Relaxed surfaces of TiCoGe (P-62m)

Miller indices refer to the conventional cell with roughly a = 6.2 Å, c = 3.7 Å. A slab's termination, or an adsorbate's site, needn't be the most stable one. Unless it was free, the lattice is the bulk crystal's, which may come from another functional.

A (11-21) slab (24 Co, 24 Ge and 24 Ti atoms), relaxed in RPBE with the first 36 atoms held:
72
Lattice="9.7524 0 0 0 10.8817 0 0 0 23.1322" pbc="T T F"
Ge 6.302 1.814 9.753
Ge 1.426 3.627 9.753
Ge 1.426 7.254 9.753
Ge 6.302 9.068 9.753
Ti 3.719 2.329 9.925
Ti 8.595 3.112 9.925
Ti 8.595 7.77 9.925
Ti 3.719 8.552 9.925
Co 0.93 1.334 10.342
Co 5.806 4.107 10.342
Co 5.806 6.775 10.342
Co 0.93 9.548 10.342
Ti 8.02 0 10.608
Ti 3.144 5.441 10.608
Ge 2.853 0 10.954
Co 5.271 0 10.977
Co 0.395 5.441 10.977
Ge 7.729 5.441 10.954
Ge 9.155 1.814 12.155
Ge 4.279 3.627 12.155
Ge 4.279 7.254 12.155
Ge 9.155 9.068 12.155
Ti 6.571 2.329 12.328
Ti 1.695 3.112 12.328
Ti 1.695 7.77 12.328
Ti 6.571 8.552 12.328
Co 3.783 1.334 12.744
Co 8.659 4.107 12.744
Co 8.659 6.775 12.744
Co 3.783 9.548 12.744
Ti 1.12 0 13.011
Ti 5.996 5.441 13.011
Ge 5.705 0 13.357
Co 8.124 0 13.38
Ge 0.829 5.441 13.357
Co 3.248 5.441 13.38
Ge 3.659 1.833 7.209
Ge 8.535 3.608 7.209
Ge 8.535 7.274 7.209
Ge 3.659 9.049 7.209
Ti 1.09 2.327 7.664
Ti 5.966 3.114 7.664
Ti 5.966 7.768 7.664
Ti 1.09 8.555 7.664
Ti 5.315 0 8.191
Co 8.005 1.395 8.169
Co 3.129 4.045 8.169
Ti 0.439 5.441 8.191
Co 3.129 6.836 8.169
Co 8.005 9.486 8.169
Ge 0.131 0 8.4
Ge 5.007 5.441 8.4
Co 2.547 0 8.501
Co 7.423 5.441 8.501
Ti 9.197 2.272 14.696
Ti 4.321 3.169 14.696
Ti 4.321 7.713 14.696
Ti 9.197 8.61 14.696
Ge 2.085 1.838 14.933
Ge 6.961 3.603 14.933
Ge 6.961 7.278 14.933
Ge 2.085 9.044 14.933
Co 6.348 1.358 15.002
Co 1.472 4.083 15.002
Co 1.472 6.799 15.002
Co 6.348 9.524 15.002
Ti 3.884 0 15.126
Ti 8.76 5.441 15.126
Co 0.565 0 15.209
Co 5.441 5.441 15.209
Ge 8.05 0 15.914
Ge 3.174 5.441 15.914

A (11-21) slab (24 Co, 24 Ge and 24 Ti atoms), relaxed in RPBE with the first 36 atoms held:
72
Lattice="9.7524 0 0 0 10.8817 0 0 0 23.1322" pbc="T T F"
Ge 3.659 1.833 5.959
Ge 8.535 3.608 5.959
Ge 8.535 7.274 5.959
Ge 3.659 9.049 5.959
Ti 1.09 2.327 6.414
Ti 5.966 3.114 6.414
Ti 5.966 7.768 6.414
Ti 1.09 8.555 6.414
Ti 5.315 0 6.941
Co 8.005 1.395 6.919
Co 3.129 4.045 6.919
Ti 0.439 5.441 6.941
Co 3.129 6.836 6.919
Co 8.005 9.486 6.919
Ge 0.131 0 7.15
Ge 5.007 5.441 7.15
Co 2.547 0 7.251
Co 7.423 5.441 7.251
Ge 6.302 1.814 8.503
Ge 1.426 3.627 8.503
Ge 1.426 7.254 8.503
Ge 6.302 9.068 8.503
Ti 3.719 2.329 8.675
Ti 8.595 3.112 8.675
Ti 8.595 7.77 8.675
Ti 3.719 8.552 8.675
Co 0.93 1.334 9.092
Co 5.806 4.107 9.092
Co 5.806 6.775 9.092
Co 0.93 9.548 9.092
Ti 8.02 0 9.358
Ti 3.144 5.441 9.358
Ge 2.853 0 9.704
Co 5.271 0 9.727
Co 0.395 5.441 9.727
Ge 7.729 5.441 9.704
Ge 9.205 1.799 10.905
Ge 4.329 3.642 10.905
Ge 4.329 7.24 10.905
Ge 9.205 9.083 10.905
Ti 6.681 2.479 11.19
Ti 1.805 2.962 11.19
Ti 1.805 7.92 11.19
Ti 6.681 8.402 11.19
Co 3.808 1.322 11.661
Co 8.685 4.119 11.661
Co 8.685 6.763 11.661
Co 3.808 9.56 11.661
Ge 5.971 0 11.816
Ge 1.094 5.441 11.816
Ti 1.209 0 11.863
Ti 6.085 5.441 11.863
Co 8.331 0 12.259
Co 3.455 5.441 12.259
Ti 9.254 2.251 13.468
Ti 4.378 3.19 13.468
Ti 4.378 7.691 13.468
Ti 9.254 8.631 13.468
Co 6.312 1.351 13.614
Co 1.436 4.09 13.614
Co 1.436 6.792 13.614
Co 6.312 9.531 13.614
Ti 4.074 0 13.792
Ge 2.147 1.828 13.81
Ge 7.023 3.613 13.81
Ti 8.95 5.441 13.792
Ge 7.023 7.269 13.81
Ge 2.147 9.054 13.81
Co 0.581 0 14.084
Co 5.457 5.441 14.084
Ge 7.984 0 14.671
Ge 3.107 5.441 14.671

A (11-21) slab (24 Co, 24 Ge and 24 Ti atoms), relaxed in RPBE with the first 36 atoms held:
72
Lattice="9.7524 0 0 0 10.8817 0 0 0 23.1322" pbc="T T F"
Ge 8.05 0 5.968
Ge 3.174 5.441 5.968
Co 0.565 0 6.673
Co 5.441 5.441 6.673
Ti 3.884 0 6.756
Ti 8.76 5.441 6.756
Co 6.348 1.358 6.881
Ge 2.085 1.838 6.949
Ge 6.961 3.603 6.949
Co 1.472 4.083 6.881
Co 1.472 6.799 6.881
Ge 6.961 7.278 6.949
Ge 2.085 9.044 6.949
Co 6.348 9.524 6.881
Ti 9.197 2.272 7.186
Ti 4.321 3.169 7.186
Ti 4.321 7.713 7.186
Ti 9.197 8.61 7.186
Ge 5.705 0 8.526
Co 8.124 0 8.503
Ge 0.829 5.441 8.526
Co 3.248 5.441 8.503
Ti 1.12 0 8.871
Ti 5.996 5.441 8.871
Co 3.783 1.334 9.138
Co 8.659 4.107 9.138
Co 8.659 6.775 9.138
Co 3.783 9.548 9.138
Ti 6.571 2.329 9.554
Ti 1.695 3.112 9.554
Ti 1.695 7.77 9.554
Ti 6.571 8.552 9.554
Ge 9.155 1.814 9.727
Ge 4.279 3.627 9.727
Ge 4.279 7.254 9.727
Ge 9.155 9.068 9.727
Co 5.252 0 10.886
Co 0.376 5.441 10.886
Ge 2.789 0 10.964
Ge 7.665 5.441 10.964
Ti 8.253 0 11.44
Ti 3.377 5.441 11.44
Co 0.855 1.322 11.741
Co 5.731 4.118 11.741
Co 5.731 6.763 11.741
Co 0.855 9.559 11.741
Ge 6.373 1.774 12.022
Ti 3.76 2.249 11.997
Ti 8.637 3.192 11.997
Ge 1.497 3.667 12.022
Ge 1.497 7.215 12.022
Ti 8.637 7.69 11.997
Ti 3.76 8.633 11.997
Ge 6.373 9.107 12.022
Co 2.634 0 13.42
Co 7.51 5.441 13.42
Ti 5.48 0 13.701
Co 8.131 1.412 13.651
Co 3.254 4.029 13.651
Ti 0.604 5.441 13.701
Co 3.254 6.853 13.651
Co 8.131 9.47 13.651
Ge 0.253 0 13.796
Ge 5.13 5.441 13.796
Ti 1.229 2.406 14.19
Ti 6.105 3.035 14.19
Ti 6.105 7.847 14.19
Ti 1.229 8.475 14.19
Ge 3.777 1.812 14.685
Ge 8.653 3.629 14.685
Ge 8.653 7.253 14.685
Ge 3.777 9.07 14.685

A (11-21) slab with N added as an adsorbate (24 Co, 24 Ge, 1 N and 24 Ti atoms, net moment 0.3 μB), relaxed in RPBE with the first 36 atoms held:
73
Lattice="9.7524 0 0 0 10.8817 0 0 0 23.1322" pbc="T T F"
Ge 3.659 1.833 5.959
Ge 8.535 3.608 5.959
Ge 8.535 7.274 5.959
Ge 3.659 9.049 5.959
Ti 1.09 2.327 6.414
Ti 5.966 3.114 6.414
Ti 5.966 7.768 6.414
Ti 1.09 8.555 6.414
Ti 5.315 0 6.941
Co 8.005 1.395 6.919
Co 3.129 4.045 6.919
Ti 0.439 5.441 6.941
Co 3.129 6.836 6.919
Co 8.005 9.486 6.919
Ge 0.131 0 7.15
Ge 5.007 5.441 7.15
Co 2.547 0 7.251
Co 7.423 5.441 7.251
Ge 6.302 1.814 8.503
Ge 1.426 3.627 8.503
Ge 1.426 7.254 8.503
Ge 6.302 9.068 8.503
Ti 3.719 2.329 8.675
Ti 8.595 3.112 8.675
Ti 8.595 7.77 8.675
Ti 3.719 8.552 8.675
Co 0.93 1.334 9.092
Co 5.806 4.107 9.092
Co 5.806 6.775 9.092
Co 0.93 9.548 9.092
Ti 8.02 0 9.358
Ti 3.144 5.441 9.358
Ge 2.853 0 9.704
Co 5.271 0 9.727
Co 0.395 5.441 9.727
Ge 7.729 5.441 9.704
Ge 9.194 1.805 10.885
Ge 4.333 7.25 10.895
Ge 9.187 9.088 10.904
Ge 4.318 3.615 10.953
Ti 1.766 3.012 11.147
Ti 6.687 2.459 11.166
Ti 1.809 7.931 11.18
Ti 6.656 8.47 11.22
Co 3.694 1.317 11.591
Co 8.693 4.126 11.637
Co 8.667 6.769 11.635
Co 3.781 9.538 11.617
Ti 6.056 5.447 11.841
Ge 1.085 5.469 11.816
Ti 1.19 10.873 11.826
Ge 5.828 0.062 11.912
Co 8.254 0.034 12.234
Co 3.443 5.471 12.241
Ti 9.18 2.198 13.445
Ti 4.415 7.715 13.455
Ti 9.284 8.588 13.45
Ge 2.032 1.857 13.626
Ti 4.394 3.077 13.635
Co 1.443 4.134 13.62
Co 1.447 6.802 13.623
Co 6.374 9.494 13.592
Co 6.507 1.341 13.735
Ge 7.065 3.672 13.699
Ti 9.015 5.435 13.809
Ge 7.056 7.236 13.793
Ge 2.18 9.064 13.761
Ti 4.023 0.161 13.95
Co 5.455 5.457 14.056
Co 0.617 10.858 14.057
N 4.919 1.614 14.711
Ge 3.127 5.455 14.659
Ge 8.097 10.775 14.695
